Relaxed structures: amorphous Ta50Bi28La11Si11 oxide

A learned potential made each cell by melting and quenching, and DFT then relaxed it at 0 K.

A cell of the glass, with its volume free (Bi9La3O66Si4Ta16), relaxed in r2SCAN+rVV10:
98
Lattice="11.2101 0 0 0 11.2101 0 0 0 11.2101" pbc="T T T"
O 7.606 4.746 0.097
O 7.999 11.186 0.229
O 9.746 8.868 0.262
O 7.573 7.295 0.503
O 0.676 0.049 0.592
Ta 7.807 9.437 0.592
La 8.127 2.209 0.845
Bi 3.209 4.927 0.757
Bi 4.222 8.688 0.862
O 2.938 2.294 1.219
O 5.949 1.695 1.533
O 1.004 8.649 1.521
Ta 4.269 1.034 1.637
O 9.664 5.926 1.556
Ta 7.757 5.915 1.774
O 6.178 9.21 1.81
O 9.957 1.652 2.14
O 3.924 7.018 2.221
O 3.612 10.394 2.303
Bi 10.297 8.068 2.542
O 8.473 9.633 2.528
O 8.168 4.109 2.948
O 3.771 4.581 2.979
O 6.167 5.423 3.037
O 0.469 3.391 3.067
O 7.994 7.251 3.183
O 1.089 0.519 3.54
O 4.086 1.464 3.517
Ta 6.902 8.925 3.649
Ta 10.816 1.673 3.751
Bi 10.267 4.868 3.825
O 0.582 6.703 3.791
Ta 4.299 6.228 3.93
Bi 2.324 9.961 3.993
Bi 2.58 3.091 4.072
O 5.557 7.774 4.215
O 6.147 10.725 4.164
O 6.3 2.508 4.466
Ta 6.952 4.26 4.5
O 10.832 9.173 4.544
O 9.457 0.526 4.615
O 3.011 7.47 4.808
Ta 5.216 0.9 5.022
O 9.829 3.016 5.024
O 2.901 5.114 5.242
O 7.905 9.123 5.322
O 5.398 5.123 5.361
Ta 1.423 6.447 5.421
Ta 9.501 10.085 5.399
O 3.674 10.948 5.428
O 0.861 2.076 5.588
O 0.379 4.82 5.644
O 8.164 5.507 5.553
O 3.894 2.365 5.968
O 7.306 3.571 6.634
O 6.107 0.884 6.76
Ta 10.886 3.104 6.769
O 0.711 7.452 6.808
Bi 4.159 4.23 7.028
Si 8.232 4.89 7.085
La 2.283 0.79 7.211
O 1.308 10.002 7.189
O 9.932 10.357 7.181
O 9.096 2.017 7.412
O 9.759 4.556 7.47
O 1.295 3.814 7.753
Ta 7.174 1.98 7.914
O 0.124 1.577 8.007
Ta 0.028 8.827 8.036
O 9.577 7.915 8.148
O 5.531 3.097 8.441
Bi 5.831 9.516 8.356
O 7.616 5.433 8.503
O 2.538 5.991 8.451
O 4.248 8.104 8.48
O 4.155 10.864 8.623
O 7.858 0.334 8.708
Ta 9.802 0.668 8.813
O 5.091 5.67 8.922
Si 1.521 4.787 9.052
Si 3.85 6.718 9.161
O 10.826 10.375 9.466
O 2.306 1.062 9.71
O 7.457 2.765 9.715
O 0.549 8.074 9.709
Ta 6.303 4.393 9.829
O 0.179 5.261 9.768
La 9.559 6.541 9.976
Si 3.303 11.021 10.001
O 2.414 3.922 10.101
O 9.957 1.701 10.328
O 6.458 9.191 10.331
O 2.433 9.719 10.455
O 3.59 6.79 10.756
Ta 0.556 9.535 11.134
O 4.385 0.045 11.169
Bi 0.997 2.065 11.161
O 5.057 4.218 11.197

A cell of the glass, with its volume free (Bi9La4O68Si3Ta17), relaxed in r2SCAN+rVV10:
101
Lattice="11.3853 0 0 0 11.3853 0 0 0 11.3853" pbc="T T T"
O 6.727 0.098 0.126
O 8.889 7.174 0.174
Bi 2.03 7.308 0.169
O 6.129 6.126 0.339
O 0.17 0.489 0.379
O 0.048 8.011 0.411
O 5.689 8.683 0.389
O 10.768 5.47 0.618
O 3.874 0.577 0.713
Ta 7.312 1.951 0.79
O 7.648 3.798 1.011
Si 10.283 6.993 1.013
Ta 7.183 7.618 1.043
O 8.979 1.287 1.359
La 1.736 3.926 1.433
O 7.994 9.311 1.644
Bi 4.304 10.081 1.675
Ta 10.764 1.032 1.961
O 11.131 2.877 2.106
O 3.846 5.097 2.112
O 3.223 7.993 2.229
O 10.215 10.458 2.224
O 6.442 1.825 2.523
O 10.008 7.497 2.557
O 1.401 5.957 2.687
O 7.133 6.958 2.711
O 2.561 2.295 2.82
La 6.128 4.718 2.805
Ta 9.182 9.204 3.111
O 2.629 10.499 3.128
Ta 3.128 6.416 3.275
O 0.571 0.661 3.537
O 4.5 0.64 3.86
Ta 2.565 0.935 4.002
Si 5.776 1.645 3.997
O 9.731 1.395 4.107
Bi 9.864 3.561 4.155
Bi 1.408 9.076 4.159
O 4.918 6.32 4.291
O 7.8 9.79 4.334
O 5.52 3.108 4.585
O 7.697 5.006 4.634
O 10.472 9.663 4.625
O 0.444 3.58 4.934
O 6.782 0.874 5.043
O 2.897 5.074 4.974
O 2.847 7.635 5.005
Ta 10.788 0.165 5.215
O 1.291 10.854 5.507
O 2.73 1.828 5.685
Ta 7.394 10.681 5.987
Ta 1.405 4.679 6.091
O 0.401 6.188 6.107
Ta 4.215 6.332 6.087
O 9.219 3.665 6.307
O 9.202 11.13 6.264
Ta 7.661 4.865 6.453
O 5.396 10.488 6.603
O 11.151 1.337 6.702
O 5.737 5.421 6.671
O 7.542 8.941 6.861
O 4.648 7.941 7.025
Bi 5.534 1.872 7.243
O 8.424 6.401 7.222
O 2.918 5.551 7.449
Si 4.444 9.501 7.444
Bi 1.779 1.312 7.504
O 2.858 9.944 7.492
O 7.33 0.559 7.712
O 7.02 3.411 7.739
O 1.469 3.544 7.708
Bi 0.388 7.748 7.82
La 9.367 2.253 8.313
Ta 8.097 8.013 8.351
O 3.831 2.702 8.586
O 11.216 5.962 8.712
O 9.881 8.376 8.802
O 4.594 9.484 9.101
Ta 2.842 4.307 9.162
O 0.648 10.246 9.242
O 5.452 0.874 9.299
O 6.804 6.922 9.274
O 1.991 7.92 9.402
O 9.021 4.579 9.53
O 7.446 9.525 9.479
Ta 2.519 9.936 9.485
O 9.237 0.143 9.569
Ta 7.257 0.03 9.705
O 2.833 0.373 9.682
O 4.388 5.156 9.671
O 11.16 3.06 9.782
Ta 10.775 4.815 10.103
Bi 4.944 7.436 10.148
O 7.76 2.054 10.204
La 6.76 4.44 10.155
O 1.581 5.141 10.419
Ta 4.105 1.626 10.607
Bi 10.471 10.23 10.713
O 2.775 3.005 10.777
O 2.89 9.424 11.346
O 5.496 2.709 11.362

A cell of the glass, with its volume free (Bi9La3O66Si4Ta16), relaxed in r2SCAN+rVV10:
98
Lattice="11.5446 0 0 0 11.5446 0 0 0 11.5446" pbc="T T T"
O 8.099 8.697 0.135
O 6.762 2.199 0.715
O 9.867 3.98 0.671
O 3.637 6.976 0.723
Ta 8.641 2.496 0.92
O 0.978 4.562 1.002
Ta 2.796 5.271 1.106
Si 4.536 8.264 1.067
O 10.849 6.493 1.21
O 6.004 7.691 1.466
O 1.209 9.038 1.579
Ta 11.06 8.28 1.735
O 9.318 1.034 1.804
O 4.02 4.035 1.78
O 6.645 10.286 1.838
Ta 7.61 8.628 1.924
O 9.642 9.602 1.875
O 4.682 0.835 2.224
O 3.988 9.221 2.263
O 7.958 3.707 2.417
O 8.416 6.844 2.608
O 2.041 6.246 2.653
Bi 5.426 2.781 2.856
Bi 0.201 5.252 3.132
O 5.972 5.416 3.341
Ta 7.977 5.252 3.463
O 11.396 7.812 3.54
Bi 2.033 8.589 3.517
Bi 5.299 10.795 3.467
Bi 9.475 11.169 3.545
O 0.944 3.305 3.73
O 7.368 0.42 3.899
O 8.224 9.311 3.862
O 6.188 8.166 4.202
O 1.107 10.429 4.395
O 4.051 3.185 4.582
O 9.317 4.558 4.706
Ta 5.502 6.554 4.834
O 3.641 7.189 4.896
Ta 2.257 3.184 5.072
O 2.004 1.292 5.181
O 1.932 5.21 5.162
O 7.312 5.714 5.276
O 9.478 1.389 5.497
O 7.141 2.892 5.54
O 5.391 0.776 5.605
Si 1.628 11.331 5.613
Ta 7.559 1.001 5.73
Ta 7.442 8.959 5.687
Si 2.957 6.144 5.997
O 8.407 10.628 5.991
O 4.481 5.424 6.282
O 3.023 10.679 6.255
O 5.955 9.88 6.376
Ta 8.347 4.345 6.463
O 6.061 7.366 6.59
O 8.657 8.017 6.746
O 0.425 11.501 6.717
La 5.052 2.988 7.038
O 2.433 3.373 6.97
Bi 10.815 1.817 7.134
Ta 4.65 11.197 7.108
O 9.404 5.571 7.425
O 2.387 6.662 7.373
Bi 10.345 9.958 7.436
O 6.919 0.733 7.524
O 6.796 4.708 7.474
O 8.812 2.848 7.666
O 4.164 1.151 8.016
Ta 5.69 6.254 8.133
O 9.671 0.436 8.295
O 11.106 7.606 8.347
Ta 9.159 7.074 8.633
O 4.629 4.74 8.791
O 4.588 10.179 8.838
La 2.023 4.871 8.863
O 7.28 6.695 9.021
Ta 7.965 1.475 9.11
O 8.98 9.041 9.058
O 4.681 7.515 9.151
O 0.041 10.064 9.187
O 6.505 2.601 9.327
Si 4.08 8.908 9.694
O 0.046 4.005 9.809
Ta 0.618 8.332 9.781
O 2.472 8.782 9.752
O 7.423 11.5 10.134
O 9.694 6.15 10.184
O 0.883 6.48 10.465
O 8.996 2.085 10.617
Bi 5.248 3.79 10.81
Bi 9.339 10.216 10.811
O 4.227 2.035 10.881
O 3.125 4.706 10.877
Ta 11.04 5.107 11.177
O 10.991 8.666 11.242
O 4.617 9.208 11.237
La 5.368 0.26 11.388

A cell of the glass, with its volume free (Bi10La4O67Si3Ta16), relaxed in r2SCAN+rVV10:
100
Lattice="11.5518 0 0 0 11.5518 0 0 0 11.5518" pbc="T T T"
Bi 8.976 2.056 0.101
O 4.12 2.48 0.267
O 8.732 11.199 0.307
O 9.766 4.431 0.382
O 0.954 2.899 0.527
Ta 2.441 1.759 0.567
O 7.999 6.573 0.668
O 5.11 7.473 0.841
Ta 0.751 8.284 0.753
Ta 0.24 4.685 0.887
O 11.13 6.792 0.891
Ta 3.407 6.662 1.19
Ta 6.962 8.093 1.317
O 10.415 1.021 1.621
O 1.764 5.434 1.613
O 11.214 9.592 1.594
O 8.072 2.709 1.962
O 2.176 8.097 1.982
O 8.559 9.125 1.952
O 5.975 9.709 2.036
Ta 9.687 10.668 2.037
O 6.068 4.697 2.054
O 2.419 1.075 2.264
La 8.508 5.033 2.528
O 10.963 3.984 2.584
O 7.955 0.139 2.71
O 3.875 6.013 2.913
O 7.015 7.114 2.982
O 5.566 0.991 3.148
Bi 11.178 1.966 3.364
Ta 6.449 10.722 3.525
Ta 5.071 4.618 3.621
Ta 7.595 1.93 3.715
O 10.341 11.049 3.735
O 3.791 3.278 3.776
Bi 3.693 1.189 4.198
O 6.666 3.484 4.212
O 9.323 2.301 4.346
Bi 1.314 6.864 4.533
O 7.472 9.558 4.62
O 4.872 10.429 4.657
O 8.87 5.733 4.75
O 7.178 0.584 5.074
O 5.376 5.719 5.132
Bi 7.192 7.394 5.12
O 0.575 8.634 5.44
La 9.546 10.382 5.747
O 0.029 5.707 5.841
O 2.792 6.798 5.95
O 9.301 7.926 5.972
Si 4.539 9.712 6.083
O 2.944 9.886 6.133
O 0.398 11.408 6.087
O 5.094 8.179 6.227
Ta 9.848 6.13 6.36
O 3.936 1.74 6.509
Ta 4.384 6.263 6.822
Ta 1.159 9.824 6.803
O 9.084 0.668 7.035
O 6.165 3.073 7.115
O 3.704 4.562 7.175
Bi 1.144 1.73 7.336
O 8.859 4.807 7.323
O 5.303 10.399 7.324
La 6.65 0.789 7.362
O 6.378 5.969 7.521
O 10.883 9.55 7.666
Ta 4.182 2.833 8.046
Ta 7.176 4.322 8.163
O 10.131 7.009 8.208
O 8.341 9.22 8.295
O 1.713 11.429 8.289
Si 9.495 1.468 8.376
O 10.952 2.151 8.423
O 1.832 8.913 8.431
Si 9.873 8.584 8.471
O 4.135 7.016 8.561
O 8.257 2.5 8.662
O 2.455 2.797 8.823
La 5.783 8.666 8.93
O 4.894 1.328 9.083
O 5.329 4.012 9.216
O 9.452 0.28 9.527
O 6.842 11.001 9.545
Bi 2.358 5.727 9.691
Ta 2.277 10.254 9.728
O 7.654 4.878 9.971
O 4.071 9.869 10.007
O 9.952 8.907 10.103
Ta 8.504 10.27 10.225
O 0.459 5.073 10.571
Bi 9.371 6.066 10.616
O 2.423 0.352 10.917
Bi 5.387 0.441 10.926
O 7.251 8.904 11.021
O 1.008 9.621 10.953
O 6.818 2.003 11.202
O 2.174 7.321 11.166
Bi 5.772 4.028 11.361
O 3.716 5.299 11.361

A cell of the glass, with its volume free (Bi9La4O70Si4Ta17), relaxed in r2SCAN+rVV10:
104
Lattice="11.5187 0 0 0 11.5187 0 0 0 11.5187" pbc="T T T"
Ta 1.316 5.114 0.023
Ta 11.002 9.917 0.264
Si 2.523 2.054 0.381
O 9.437 2.819 0.44
O 1.893 0.578 0.529
O 1.337 9.416 0.622
Ta 2.98 10.362 0.638
O 7.083 11.48 0.847
O 6.569 2.754 0.895
O 11.065 5.166 0.907
O 4.366 9.056 0.919
O 1.464 3.164 0.953
Ta 5.651 1.134 1.117
O 3.904 2.307 1.233
O 8.139 5.241 1.206
Bi 10.874 1.638 1.483
O 10.642 8.09 1.49
O 6.752 8.051 1.715
O 1.883 5.9 1.858
O 5.456 5.725 2.139
O 10.802 10.569 2.147
La 3.642 4.408 2.433
Ta 7.159 6.305 2.398
O 3.061 10.778 2.546
O 5.483 0.67 2.911
Bi 0.033 5.904 2.903
O 9.442 1.628 3.085
Ta 10.006 9.057 3.063
Bi 6.424 9.855 3.273
O 8.826 7.373 3.357
O 8.537 10.025 3.67
O 1.092 4.111 3.834
O 4.892 3.095 4.021
Si 3.163 10.545 4.118
O 7.158 5.723 4.257
O 11.18 8.593 4.419
O 4.338 9.465 4.459
Si 8.974 1.89 4.573
O 7.411 2.362 4.556
Ta 5.68 1.561 4.727
O 1.797 9.957 4.728
O 3.456 0.502 4.888
O 3.572 5.208 4.972
O 1.288 6.533 5.047
O 6.639 8.353 5.074
O 6.327 11.259 5.098
O 9.963 5.713 5.29
Ta 1.875 4.588 5.439
Ta 8.487 6.838 5.351
O 10.085 2.745 5.458
O 9.066 0.544 5.58
Ta 1.264 8.327 5.609
O 0.894 0.856 5.832
O 2.579 2.802 5.935
La 5.696 4.629 5.906
Si 2.492 1.183 6.09
Ta 4.937 8.382 6.136
O 3 8.27 6.408
O 9.216 8.331 6.399
O 5.514 2.075 6.549
Ta 10.702 0.927 6.638
Bi 7.607 10.425 6.642
O 7.803 5.869 6.807
O 5.224 6.738 6.877
O 0.751 4.552 7.001
O 7.993 3.11 7.119
Bi 9.826 4.355 7.107
O 0.448 8.505 7.262
O 5.477 9.615 7.392
O 2.931 0.624 7.513
O 10.492 10.803 7.454
O 10.711 2.149 8.001
Ta 10.113 8.754 8.107
O 6.93 0.383 8.155
Ta 6.753 2.326 8.246
O 5.787 4.105 8.291
O 3.253 4.355 8.523
Bi 1.442 3.06 8.55
O 10.009 7.04 8.755
O 8.55 9.514 8.777
La 4.492 11.302 9.016
Bi 6.697 6.113 9.156
Bi 1.818 8.239 9.401
O 5.189 2.03 9.556
O 11.362 9.176 9.842
O 7.756 2.395 9.876
Ta 4.357 3.789 9.909
O 0.568 4.281 10.007
O 8.531 4.956 10.011
O 4.841 7.379 10.136
O 2.919 9.941 10.165
O 2.881 2.359 10.332
O 6.243 9.892 10.326
Bi 8.162 11.038 10.437
O 5.955 4.636 10.698
O 1.062 6.85 10.814
O 7.42 7.339 10.881
La 9.738 6.763 11.086
O 10.615 0.172 11.307
Ta 7.933 3.678 11.332
O 3.25 4.756 11.285
Ta 5.837 8.36 11.317
O 4.444 0.106 11.517
O 9.184 9.395 11.457

A cell of the glass, with its volume free (Bi9La3O66Si4Ta16), relaxed in r2SCAN+rVV10:
98
Lattice="11.4193 0 0 0 11.4193 0 0 0 11.4193" pbc="T T T"
O 5.944 1.493 0.043
Ta 6.758 3.223 0.173
O 10.99 5.677 0.177
Bi 8.791 9.769 0.302
O 4.201 6.79 0.596
O 2.021 4.523 0.746
Bi 3.704 8.929 0.738
O 10.309 11.4 0.812
Ta 3.817 5.053 1.007
O 3.033 11.213 1.024
Ta 9.887 1.717 1.141
O 8.295 7.649 1.201
Ta 9.972 6.709 1.407
O 5.884 9.243 1.561
O 6.903 3.575 1.972
O 3.707 1.988 2.092
O 9.319 5.297 2.307
Si 3.195 0.495 2.484
O 10.872 2.594 2.478
O 8.533 1.468 2.597
O 2.54 8.698 2.596
O 8.522 9.751 2.597
O 4.186 4.666 2.745
O 11.028 7.624 2.686
Ta 6.977 8.47 2.756
Bi 6.379 1.541 3.026
La 1.587 3.503 2.995
O 6.346 6.729 2.956
O 1.87 5.944 3.196
O 1.807 0.711 3.306
O 4.246 11.076 3.4
Ta 1.327 7.611 3.512
La 9.1 3.611 3.911
O 6.227 9.386 4.273
Bi 5.848 5.304 4.413
O 11.295 4.406 4.451
O 11.248 10.351 4.461
O 6.684 2.935 4.639
Bi 9.028 10.335 4.636
O 8.616 8.278 4.933
Ta 1.035 0.205 5.018
O 8.126 5.479 4.967
O 6.262 0.39 5.105
O 0.131 1.837 5.117
Ta 4.84 10.403 5.146
O 2.371 3.514 5.2
O 1.188 7.849 5.371
O 2.874 11.134 5.602
O 3.857 5.741 5.805
O 4.223 8.769 5.863
Ta 0.115 3.568 6.11
O 6.243 6.902 6.083
Si 2.781 4.64 6.274
Ta 8.397 6.81 6.255
O 9.739 3.424 6.428
Bi 5.563 2.005 6.458
O 10.322 6.772 6.614
O 1.265 5.219 6.699
O 0.814 0.059 6.992
O 9.648 10.327 6.955
Ta 4.528 7.202 7.089
O 4.968 11.053 7.127
Ta 0.716 7.216 7.201
O 1.064 2.639 7.531
O 3.409 3.858 7.569
O 2.659 7.236 7.571
O 7.991 8.252 7.721
O 6.994 2.26 7.826
O 8.107 5.631 7.835
O 0.469 8.985 7.918
Bi 2.892 10.75 7.861
Si 8.597 9.694 8.042
O 7.429 10.804 8.206
Si 2.41 2.829 8.37
O 4.934 8.679 8.372
Ta 10.947 11.086 8.36
O 3.167 1.402 8.543
O 5.223 6.103 8.486
La 8.824 3.251 8.664
O 10.146 1.205 8.792
O 10.909 4.31 9.106
O 0.385 6.854 9.133
Ta 5.844 10.126 9.063
O 9.639 9.727 9.325
Bi 7.035 6.5 9.452
O 2.102 3.484 9.813
O 0.676 10.586 9.793
Ta 0.376 8.569 9.998
O 4.445 10.986 9.981
O 7.36 4.508 10.307
O 6.814 9.244 10.33
Ta 0.466 4.24 10.626
O 1.931 8.364 10.867
Bi 3.821 1.411 11.103
O 8.505 2.35 11.335
O 11.184 2.707 11.348
O 4.898 3.932 11.355
O 10.496 8.361 11.415
